Relaxed structures: amorphous Hf62La30Ti8 oxide

A learned potential made each cell by melting and quenching, and DFT then relaxed it at 0 K.

A cell of the glass, with its volume free (Hf22La10O65Ti3), relaxed in r2SCAN+rVV10:
100
Lattice="11.0286 0 0 0 11.0286 0 0 0 11.0286" pbc="T T T"
O 1.687 3.683 0.197
Hf 10.716 4.872 0.169
La 4.801 9.019 0.336
O 4.371 4.716 0.474
O 6.133 7.048 0.495
Hf 5.631 3.15 0.565
Ti 7.249 0.307 0.867
O 1.818 0.197 1.123
Hf 7.677 6.135 1.351
La 2.825 5.981 1.473
Hf 2.54 2.156 1.588
O 5.769 10.814 1.716
Hf 10.649 0.348 1.826
O 0.301 9.331 1.835
O 0.381 2.221 1.852
O 6.875 2.063 1.954
O 9.279 4.333 1.98
O 0.517 5.436 1.997
O 9.062 7.643 2.001
O 3.114 8.49 2.036
O 8.688 10.946 2.058
O 4.434 2.7 2.226
O 6.588 4.727 2.44
Hf 2.075 9.919 2.891
O 2.147 3.696 3.019
O 6.8 7.327 3.028
O 3.241 0.541 3.186
Hf 7.896 3.296 3.196
Hf 0.069 3.727 3.27
O 4.227 5.597 3.307
La 10.972 7.309 3.299
Hf 5.24 1.265 3.396
O 0.344 0.114 3.747
O 9.582 2.325 3.705
La 7.86 9.218 3.747
Hf 6.016 5.918 4.133
O 5.782 10.411 4.305
O 1.485 8.697 4.445
O 6.88 1.956 4.483
Hf 3.376 4.252 4.546
O 10.43 5.216 4.609
O 7.65 4.645 4.714
O 4.241 2.395 4.836
O 2.142 5.956 5.035
O 0.713 2.771 5.114
O 9.532 7.848 5.107
Hf 10.391 1.193 5.235
O 4.649 7.881 5.313
O 8.779 10.867 5.43
Hf 8.836 5.977 5.649
O 7.058 6.889 5.746
O 4.946 5.182 5.813
Hf 2.669 7.759 5.805
Ti 5.021 9.914 5.871
O 3.192 9.937 6.078
Hf 7.438 1.237 6.294
La 2.625 1.286 6.284
O 2.875 3.781 6.455
O 5.414 0.488 6.718
O 9.214 2.175 6.729
O 0.342 0.307 6.79
La 0.79 4.828 6.796
O 6.345 9.097 6.921
La 10.483 9.101 7.001
Hf 5.565 7.176 7.116
O 1.129 7.405 7.243
O 6.519 2.781 7.334
Hf 4.736 3.928 7.442
O 9.431 5.421 7.397
O 3.595 7.433 7.688
O 3.859 2.069 8.101
O 6.04 5.451 8.149
O 7.553 0.408 8.221
O 1.013 3.138 8.336
O 8.904 8.797 8.593
Hf 5.671 1.318 8.835
La 10.421 1.519 8.833
O 3.463 4.784 8.844
Hf 7.041 9.508 8.842
La 7.989 4.161 8.873
O 5.978 7.761 9.083
Hf 2.103 7.63 9.203
O 0.558 9.101 9.309
O 1.701 0.936 9.392
O 5.489 3.347 9.491
O 5.335 10.522 9.512
Hf 2.632 3.062 9.554
O 9.857 3.436 10.074
Hf 5.246 5.852 10.07
O 2.834 9.371 10.085
O 0.875 6.368 10.295
Ti 1.451 10.535 10.372
O 3.606 7.009 10.491
O 6.865 1.591 10.572
O 10.537 0.011 10.802
O 9.179 6.14 10.843
La 9.767 8.509 10.839
O 6.949 4.724 10.91
O 7.56 9.772 10.871
O 3.781 2 10.966

A cell of the glass, with its volume free (Hf21La10O63Ti3), relaxed in r2SCAN+rVV10:
97
Lattice="11.1367 0 0 0 11.1367 0 0 0 11.1367" pbc="T T T"
O 0.679 3.665 0.15
Hf 7.097 3.928 0.193
O 4.586 9.594 0.178
Hf 10.072 4.774 0.273
O 9.517 8.294 0.357
O 8.219 5.639 0.49
O 0.061 0.892 0.639
La 9.178 10.753 0.63
O 2.8 2.799 1.235
O 8.726 3.164 1.173
Hf 7.706 7.552 1.279
O 1.837 8.939 1.404
O 5.643 3.765 1.482
O 2.872 5.575 1.47
O 7.15 9.551 1.475
O 5.243 0.981 1.778
O 5.997 6.657 1.943
Hf 1.504 4.347 2.013
O 10.958 5.44 1.962
La 3.697 7.715 2.211
Ti 4.094 2.247 2.451
La 11.099 7.921 2.456
O 10.185 10.119 2.496
O 7.911 0.848 2.746
O 8.72 7.602 3.027
Hf 6.348 10.655 2.97
La 0.499 0.576 3.094
Hf 8.419 2.728 3.119
Hf 5.717 5.076 3.219
O 2.897 1.181 3.322
O 4.529 9.657 3.309
O 10.311 2.835 3.445
O 7.728 4.69 3.487
O 4.484 3.511 3.742
O 1.818 7.205 3.778
O 1.678 3.791 3.904
O 4.351 6.39 3.98
O 1.667 10.034 4.25
O 6.952 9.377 4.419
Hf 3.413 10.812 4.518
O 5.406 0.791 4.63
O 10.66 8.37 4.931
Hf 8.681 8.478 4.883
O 7.367 2.772 5.053
Hf 0.153 3.392 5.215
O 0.019 1.39 5.392
O 5.881 5.182 5.362
La 3.221 4.802 5.519
Hf 7.836 4.873 5.598
Hf 1.204 7.555 5.608
La 5.421 7.697 5.638
O 0.737 5.575 5.751
O 7.905 6.906 5.785
Ti 5.9 2.002 5.862
O 4.445 9.792 6.097
O 9.641 4.031 6.245
O 2.546 0.577 6.34
O 8.797 9.92 6.438
O 4.413 2.886 6.61
O 3.104 7.093 6.559
O 1.528 3.331 6.772
O 1.753 9.279 7.043
La 0.063 11.041 7.025
O 6.804 1.314 7.338
Ti 3.334 10.307 7.368
O 7.32 4.471 7.567
Hf 2.847 2.125 7.763
O 0.373 7.305 7.793
O 5.8 7.388 8.028
Hf 8.003 10.738 8.013
La 11.107 5.067 8.061
O 9.253 1.186 8.175
O 4.058 0.57 8.368
Hf 8.068 2.765 8.441
O 8.992 6.824 8.54
Hf 2.314 7.51 8.471
O 2.287 5.513 8.707
O 1.136 1.32 8.765
Hf 7.165 6.191 8.813
O 3.584 9.204 8.844
O 9.385 9.856 9.221
O 6.427 10.231 9.224
O 9.196 3.935 9.614
Hf 10.264 8.002 9.576
O 3.226 2.755 9.661
Hf 5.378 8.579 9.772
O 1.055 8.765 9.751
O 6.024 4.932 9.95
O 7.005 2.276 10.077
O 10.905 6.167 10.297
O 3.558 7.364 10.347
O 6.903 7.527 10.425
La 5.029 0.804 10.456
La 3.669 4.941 10.486
Hf 1.454 1.824 10.699
Hf 2.564 9.504 10.861
O 2.727 0.32 11.001

A cell of the glass, with its volume free (Hf22La12O66Ti2), relaxed in r2SCAN+rVV10:
102
Lattice="11.124 0 0 0 11.124 0 0 0 11.124" pbc="T T T"
O 10.76 9.266 0.127
O 8.183 9.157 0.228
O 2 4.275 0.417
O 4.793 11.112 0.39
O 2.333 8.905 0.617
Hf 6.068 1.552 0.756
O 9.973 0.732 0.898
La 4.307 4.506 0.886
O 10.469 5.61 0.971
Hf 6.347 9.578 0.993
O 6.742 7.549 1.441
O 7.31 2.914 1.501
O 3.651 6.739 1.495
La 9.716 7.771 1.549
Hf 3.125 10.762 1.568
Hf 9.273 2.489 1.802
O 4.541 9.015 1.815
O 6.847 0.114 2.103
O 2.168 1.325 2.138
O 0.05 3.052 2.06
Hf 0.867 4.835 2.146
O 4.949 2.586 2.237
Ti 2.435 8.001 2.32
O 0.922 7.076 2.452
O 5.705 5.313 2.585
O 1.986 9.771 2.972
O 8.682 4.092 3.105
O 2.651 4.176 3.092
Hf 5.299 7.283 3.055
O 4.249 0.25 3.415
Hf 6.64 3.764 3.402
O 9.937 9.35 3.416
Hf 3.305 2.295 3.521
La 0.18 0.236 3.647
O 9.318 1.456 3.602
O 6.483 9.025 3.741
O 3.362 7.749 3.877
Hf 6.234 0.006 4.049
O 8.924 6.981 3.97
O 0.136 5.233 4.089
O 6.811 1.94 4.51
Hf 8.382 8.831 4.67
O 4.632 3.364 4.831
Hf 9.294 5.083 4.759
O 5.234 6.493 4.876
La 0.231 7.657 4.851
O 2.095 1.54 4.996
O 7.287 4.597 5.166
La 3.056 5.458 5.21
La 3.198 10.049 5.309
O 7.878 10.731 5.268
O 0.945 9.892 5.463
Hf 8.754 1.634 5.561
O 5.314 0.153 5.912
O 9.743 3.403 5.875
O 10.391 0.665 6.056
O 2.016 7.377 6.153
Hf 5.575 2.337 6.332
O 9.881 8.853 6.253
O 7.531 8.09 6.351
O 9.862 6.167 6.578
O 1.616 4.088 6.816
La 6.181 5.97 6.846
Hf 1.787 2.005 7.013
O 4.412 8.918 7.076
O 7.392 1.587 7.176
O 3.841 1.94 7.207
Hf 11.048 10.307 7.257
O 3.84 6.06 7.446
Ti 10.687 4.075 7.52
La 6.58 9.858 7.506
O 1.866 0.03 7.557
O 5.867 3.78 7.678
Hf 9.095 7.686 7.857
Hf 2.87 7.863 7.864
O 11.072 2.408 7.969
O 0.798 8.675 8.299
O 9.054 4.361 8.391
O 7.157 7.375 8.54
O 8.954 9.698 8.496
La 2.71 4.661 8.993
O 2.294 2.353 9.136
O 0.328 4.877 9.125
La 7.442 2.967 9.248
La 3.793 0.631 9.255
O 3.225 9.337 9.406
O 10.986 11.07 9.371
O 2.597 6.917 9.684
O 9.293 7.057 9.861
Hf 1.203 9.63 10.086
Hf 9.768 5.094 10.269
O 5.731 8.822 10.327
O 5.173 2.614 10.44
O 5.145 6.214 10.42
O 7.466 0.69 10.491
Hf 7.063 6.97 10.502
Hf 9.292 10.631 10.515
O 7.671 5.095 10.599
Hf 3.962 7.88 10.815
O 2.138 0.184 10.902
La 0.716 2.138 10.87
O 9.597 3.133 10.897

A cell of the glass, with its volume free (Hf22La10O65Ti3), relaxed in r2SCAN+rVV10:
100
Lattice="10.9562 0 0 0 10.9562 0 0 0 10.9562" pbc="T T T"
Hf 2.821 6.149 0.122
Ti 5.314 9.012 0.226
O 1.492 10.034 0.211
La 3.012 0.874 0.288
O 1.583 4.557 0.344
O 10.074 3.991 0.359
Hf 10.309 6.217 0.555
Hf 6.274 5.292 0.778
O 9.77 8.071 0.873
O 8.182 5.999 1.093
O 1.302 7.145 1.165
O 6.355 3.355 1.296
O 4.999 10.397 1.444
Hf 7.931 8.173 1.526
Hf 6.339 1.168 1.584
Hf 9.568 0.174 1.654
O 5.842 7.739 1.669
O 7.839 10.156 1.662
O 0.292 1.526 1.987
O 8.327 1.785 2.015
Hf 0.186 3.528 2.004
Hf 1.56 9.025 1.967
O 4.393 1.679 2.098
O 3.488 6.069 2.171
O 10.731 5.523 2.485
O 10.874 9.871 2.619
O 2.364 0.027 2.746
O 1.972 3.834 2.819
O 5.884 5.474 2.806
La 4.318 3.673 3.249
Hf 1.709 5.956 3.207
O 3.312 8.762 3.195
O 8.345 7.658 3.406
Hf 4.361 10.774 3.426
O 6.474 0.643 3.491
Hf 4.952 7.276 3.502
O 9.813 3.311 3.611
La 8.105 5.342 3.752
O 0.961 7.783 3.78
Hf 0.706 0.613 3.851
O 9.598 0.403 3.997
Hf 8.099 1.783 4.215
O 5.48 9.235 4.314
O 6.655 3.294 4.535
O 3.347 6.59 4.702
O 4.319 1.153 4.913
O 1.291 5.039 4.942
La 9.669 8.847 4.898
O 6.174 6.624 5.065
Hf 2.337 8.422 5.192
O 1.101 10.103 5.21
O 1.059 1.972 5.272
Hf 10.793 3.693 5.452
O 3.883 3.781 5.583
O 9.318 5.079 5.649
O 7.028 1.116 5.917
O 9.21 2.357 5.953
O 7.834 9.512 5.99
Hf 5.953 10.161 6.109
Hf 5.552 2.632 6.17
O 3.605 9.66 6.173
Hf 2.671 5.156 6.559
O 1.798 7.235 6.719
La 2.433 0.673 6.849
Ti 5.865 6.575 6.838
O 9.878 7.61 6.994
O 5.974 4.483 7.138
O 0.705 4.369 7.217
O 5.688 8.51 7.282
O 4.723 0.982 7.369
Hf 8.46 1.352 7.509
O 4.167 6.319 7.471
O 9.855 0.017 7.903
La 8.769 5.061 7.853
O 7.279 6.673 7.963
O 6.983 10.825 8.114
O 3.192 3.977 8.225
O 1.487 9.508 8.19
O 6.655 2.421 8.279
Hf 0.4 7.559 8.311
La 3.577 8.432 8.435
La 8.158 8.816 8.368
O 9.439 2.811 8.611
Hf 5.12 3.965 9.006
Ti 5.67 0.811 9.097
O 1.559 1.24 9.212
La 0.881 3.562 9.305
O 2.025 6.699 9.327
O 10.358 6.02 9.454
O 10.292 8.783 9.464
Hf 0.198 10.589 9.461
O 4.567 10.348 9.784
O 4.579 2.226 9.917
O 6.959 4.614 9.901
O 6.91 8.517 10.5
O 6.819 0.857 10.606
La 8.268 2.767 10.614
O 4.564 5.192 10.591
O 9.844 0.606 10.714
O 3.89 7.965 10.83

A cell of the glass, with its volume free (Hf21La10O63Ti3), relaxed in r2SCAN+rVV10:
97
Lattice="11.0011 0 0 0 11.0011 0 0 0 11.0011" pbc="T T T"
O 0.642 1.148 0.287
O 3.553 1.365 0.29
O 7.708 7.313 0.256
La 0.813 8.191 0.295
O 5.237 3.625 0.561
O 10.428 5.351 0.579
Ti 2.251 0.188 0.657
O 7.79 4.745 0.858
La 5.654 6.143 0.91
La 5.969 10.944 0.948
O 7.993 1.592 1.121
O 8.039 9.862 1.062
O 1.704 4.142 1.313
O 2.86 9.491 1.315
La 9.816 0.397 1.736
Hf 7.006 3.137 1.674
O 5.577 8.727 1.867
O 10.56 9.118 2.135
La 3.359 2.991 2.331
Hf 0.282 5.124 2.347
O 1.256 6.944 2.27
O 2.09 0.769 2.537
O 5.624 1.737 2.533
O 4.078 6.804 2.619
La 8.116 8.191 2.662
Ti 3.979 8.632 2.664
O 6.838 6.381 3.1
O 10.137 3.652 3.217
O 5.107 4.257 3.263
O 9.919 6.551 3.329
O 4.401 10.427 3.496
O 7.55 3.249 3.661
Hf 0.331 8.063 3.732
O 10.162 0.754 3.979
O 1.599 3.856 3.997
Ti 2.725 0.211 4.203
O 2.135 9.118 4.201
Hf 5.218 6.002 4.303
Hf 5.874 2.541 4.392
O 3.745 1.837 4.528
Hf 0.021 2.515 4.598
O 7.218 9.299 4.612
La 8.655 5.138 4.752
O 4.593 8.184 4.847
O 9.978 9.111 4.965
O 1.329 0.893 5.189
O 3.425 5.948 5.207
O 1.009 6.805 5.221
Hf 5.449 10.068 5.219
Hf 1.847 4.85 5.743
O 6.636 5.884 5.739
O 6.018 1.026 5.797
O 5.142 3.709 5.856
Hf 2.766 7.84 5.873
Hf 10.603 10.827 5.893
O 10.826 4.208 6.034
O 3.584 10.763 6.135
O 10.001 1.784 6.229
O 9.155 6.965 6.266
Hf 8.169 8.678 6.34
Hf 3.97 2.083 6.663
O 2.499 3.318 6.798
O 8.028 3.733 6.852
O 1.316 8.952 6.876
O 6.213 9.515 7.018
O 9.033 10.265 7.155
Hf 6.336 4.695 7.423
O 2.142 6.222 7.353
O 0.707 0.168 7.676
Hf 9.821 3.247 7.678
La 10.898 7.067 7.722
O 5.142 6.356 7.81
O 3.675 8.543 7.848
Hf 2.533 10.314 7.974
La 7.086 0.814 8.133
O 5.43 2.882 8.084
O 7.737 7.968 8.345
O 3.588 1.095 8.445
Hf 5.725 8.241 8.566
O 0.461 2.623 8.79
O 10.048 4.966 8.829
O 9.108 1.666 8.852
Hf 3.424 6.327 8.947
O 7.198 5.128 9.205
Hf 10.895 0.759 9.384
O 3.504 4.45 9.594
O 6.509 9.763 9.752
Hf 4.572 2.596 9.91
O 1.649 6.652 9.853
O 9.888 7.529 9.896
O 1.864 10.288 9.941
O 6.102 1.394 10.12
La 1.084 4.292 10.156
O 4.661 7.421 10.16
Hf 8.369 8.936 10.203
O 9.929 10.212 10.247
Hf 8.742 5.72 10.355

A cell of the glass, with its volume free (Hf21La10O63Ti3), relaxed in r2SCAN+rVV10:
97
Lattice="10.966 0 0 0 10.966 0 0 0 10.966" pbc="T T T"
O 2.292 0.261 0.114
O 0.44 6.813 0.065
O 6.703 3.703 0.277
O 9.44 4.97 0.258
O 9.001 9.822 0.43
O 7.076 0.945 0.585
O 3.674 2.511 0.72
O 3.536 5.162 0.699
O 3.058 8.313 0.854
O 4.593 10.509 1.194
Hf 2.221 3.853 1.255
O 8.95 7.551 1.409
La 8.934 3.016 1.635
O 0.217 9.054 1.574
Hf 10.403 6.205 1.749
O 5.525 6.603 1.714
O 6.957 9.194 1.751
Hf 3.144 0.877 1.923
Hf 4.959 8.413 1.973
La 5.394 4.346 2.093
O 0.311 4.357 2.143
Ti 1.849 8.519 2.238
Hf 6.325 0.222 2.275
Hf 9.193 9.386 2.538
O 9.831 0.358 2.648
O 1.706 2.169 2.553
O 7.575 4.65 2.896
O 4.82 1.441 3
O 2.362 10.116 2.963
O 1.054 6.994 3.095
O 7.391 1.83 3.248
O 2.871 4.454 3.214
O 3.5 7.692 3.346
O 9.715 5.97 3.664
O 5.362 9.625 3.688
O 7.821 10.325 3.867
Ti 8.91 1.15 4.026
Hf 0.884 3.432 3.97
O 9.96 2.768 4.084
O 10.069 8.674 4.248
Ti 8.017 5.539 4.41
Hf 2.832 6.082 4.378
O 7.096 7.093 4.399
O 1.081 5.179 5.102
Hf 10.832 7.031 5.099
Hf 6.769 8.932 5.134
La 3.4 9.43 5.095
La 5.765 1.629 5.363
O 3.659 0.636 5.607
O 1.75 2.633 5.568
O 7.192 4.236 5.617
O 4.155 5.411 5.724
O 8.698 1.084 5.788
O 1.977 7.473 5.769
O 9.281 5.997 6.023
O 5.2 8.429 6.273
O 6.245 10.68 6.513
O 8.036 8.738 6.707
Hf 2.094 1.072 6.757
O 1.685 10.019 6.851
O 4.969 2.925 6.955
Hf 5.781 4.843 6.995
O 10.702 7.919 7.137
La 9.774 10.386 7.108
La 9.162 3.08 7.167
La 2.418 4.31 7.282
O 0.14 1.28 7.359
Hf 8.693 7.066 7.645
O 6.801 6.443 7.693
Hf 1.743 8.16 7.795
Hf 5.693 9.534 8.018
O 0.293 3.817 8.164
O 8.274 1.256 8.343
O 2.723 2.054 8.351
O 6.995 3.78 8.457
O 3.752 8.519 8.53
O 4.41 4.778 8.63
O 9.253 5.283 8.642
O 1.64 6.248 8.595
O 4.667 10.949 9.061
O 7.284 9.693 9.307
La 5.056 2.433 9.369
O 10.273 10.536 9.412
O 9.187 7.824 9.544
Hf 0.1 5.26 9.611
O 1.495 9.06 9.616
La 0.731 1.6 9.711
Hf 7.72 4.879 9.993
Hf 8.444 0.446 10.116
La 4.294 6.534 10.11
O 6.8 6.52 10.329
Hf 3.498 9.802 10.322
O 1.121 3.84 10.577
Hf 10.647 8.806 10.556
O 9.615 1.996 10.702
O 5.328 8.611 10.708
Hf 7.454 8.349 10.888
